Relaxed structures from a DFT study of N on O's site next to a vacancy of O in SnO2 (P42/mnm)

They can include metastable forms, forms that only their symmetry keeps from distorting, and reference structures, such as a clean host or a free molecule. Many lattices were held, and may come from another functional. Learned potentials proposed many of the starting structures, and made any amorphous part.

A supercell with the defect (1 N, 78 O and 40 Sn atoms, charge +2, net moment 1 μB), relaxed in HSE06:
119
Lattice="9.5191 -4.7596 -6.4013 -4.7596 -9.5191 6.4013 -9.5191 4.7596 -6.4013" pbc="T T T"
O 0.968 -0.842 -11.26
O 1.468 -3.247 -9.608
O -1.462 -1.471 -9.634
Sn 0 -0.003 -9.61
O -3.286 1.434 -9.619
O -3.851 -5.753 -7.981
O -0.932 -3.858 -8.005
O 3.841 -3.831 -8.002
Sn -2.378 -2.378 -8.002
Sn 2.41 -2.349 -8.003
O -3.833 -0.931 -8.006
O 0.927 -0.912 -8.014
O -5.673 0.92 -8.002
N -1.545 -6.299 -6.402
O 3.28 -6.213 -6.402
Sn 4.749 -4.77 -6.402
Sn -4.778 -4.749 -6.401
Sn 0.05 -4.705 -6.402
O -3.286 -3.333 -6.401
O 1.476 -3.267 -6.401
O 6.243 -3.34 -6.401
O -6.196 -1.478 -6.402
O -1.45 -1.475 -6.402
Sn -4.756 -0.014 -6.402
Sn -0.01 -0.013 -6.402
O -3.308 1.447 -6.402
O -8.07 1.51 -6.402
O -5.609 -8.566 -4.857
O -0.971 -8.592 -4.82
O 3.816 -8.613 -4.797
Sn 7.061 -7.216 -4.778
Sn -7.15 -7.136 -4.811
Sn 2.378 -7.138 -4.798
O -3.852 -5.754 -4.823
O 0.897 -5.683 -4.798
O 5.658 -5.713 -4.8
O -5.688 -3.858 -4.796
O -0.932 -3.858 -4.798
O 3.842 -3.831 -4.801
Sn -7.138 -2.373 -4.802
Sn -2.378 -2.377 -4.801
Sn 2.41 -2.349 -4.8
O -8.561 -0.881 -4.812
O -3.833 -0.931 -4.797
O 0.927 -0.912 -4.789
O -5.673 0.919 -4.802
Sn -7.105 2.391 -4.811
Sn -2.274 -7.033 -4.614
O -10.929 -1.402 -3.32
O -1.453 -10.953 -3.213
Sn 0.006 -9.513 -3.193
Sn 4.727 -9.547 -3.202
O 6.204 -8.111 -3.166
O -3.283 -8.046 -3.191
O 1.438 -8.045 -3.2
O -6.224 -6.246 -3.207
O 3.295 -6.218 -3.202
Sn -9.513 -4.753 -3.208
Sn -4.792 -4.787 -3.2
Sn 4.757 -4.767 -3.203
Sn 0.049 -4.705 -3.18
O -3.315 -3.351 -3.236
O -8.081 -3.285 -3.202
O 1.468 -3.247 -3.195
O -6.225 -1.458 -3.2
O -1.462 -1.471 -3.169
Sn -4.762 -0.008 -3.198
Sn 0 -0.002 -3.193
Sn -9.469 0.054 -3.222
O -3.287 1.434 -3.184
O -1.41 -6.162 -3.082
Sn -11.793 -2.273 -1.788
Sn 2.369 -11.896 -1.591
O 0.918 -10.441 -1.597
O -5.68 -8.608 -1.612
O -0.926 -8.591 -1.599
O 3.831 -8.617 -1.606
Sn -7.153 -7.161 -1.605
Sn -2.387 -7.142 -1.552
Sn 2.381 -7.132 -1.6
O -8.597 -5.671 -1.611
O -3.858 -5.701 -1.604
O 0.958 -5.64 -1.59
O -5.704 -3.853 -1.605
O -10.489 -3.831 -1.581
O -0.913 -3.813 -1.593
Sn -2.458 -2.457 -1.624
Sn -7.141 -2.378 -1.603
Sn 2.414 -2.368 -1.591
O -3.862 -0.953 -1.601
O -8.623 -0.923 -1.604
O 0.967 -0.842 -1.543
O -1.447 -10.955 0
O 3.294 -10.972 0
Sn 0.011 -9.503 0
O -3.318 -8.073 0
O 1.459 -8.048 0
O -10.946 -6.207 0
O -6.242 -6.24 0
O -1.452 -6.204 -0.001
Sn -9.493 -4.767 0
Sn -4.802 -4.791 0
Sn 0.01 -4.741 0
O -3.344 -3.359 0
O -8.089 -3.282 0
O -1.577 -1.552 0
Sn -0.192 -0.197 0
O 0.919 -10.441 1.597
O -5.68 -8.609 1.611
O -0.926 -8.59 1.599
Sn -7.153 -7.161 1.605
Sn -2.387 -7.141 1.551
O -8.597 -5.672 1.61
O -3.857 -5.701 1.604
O -0.913 -3.813 1.592
O -1.453 -10.953 3.213
O -3.283 -8.046 3.191
O -6.224 -6.246 3.206
O -5.61 -8.566 4.857
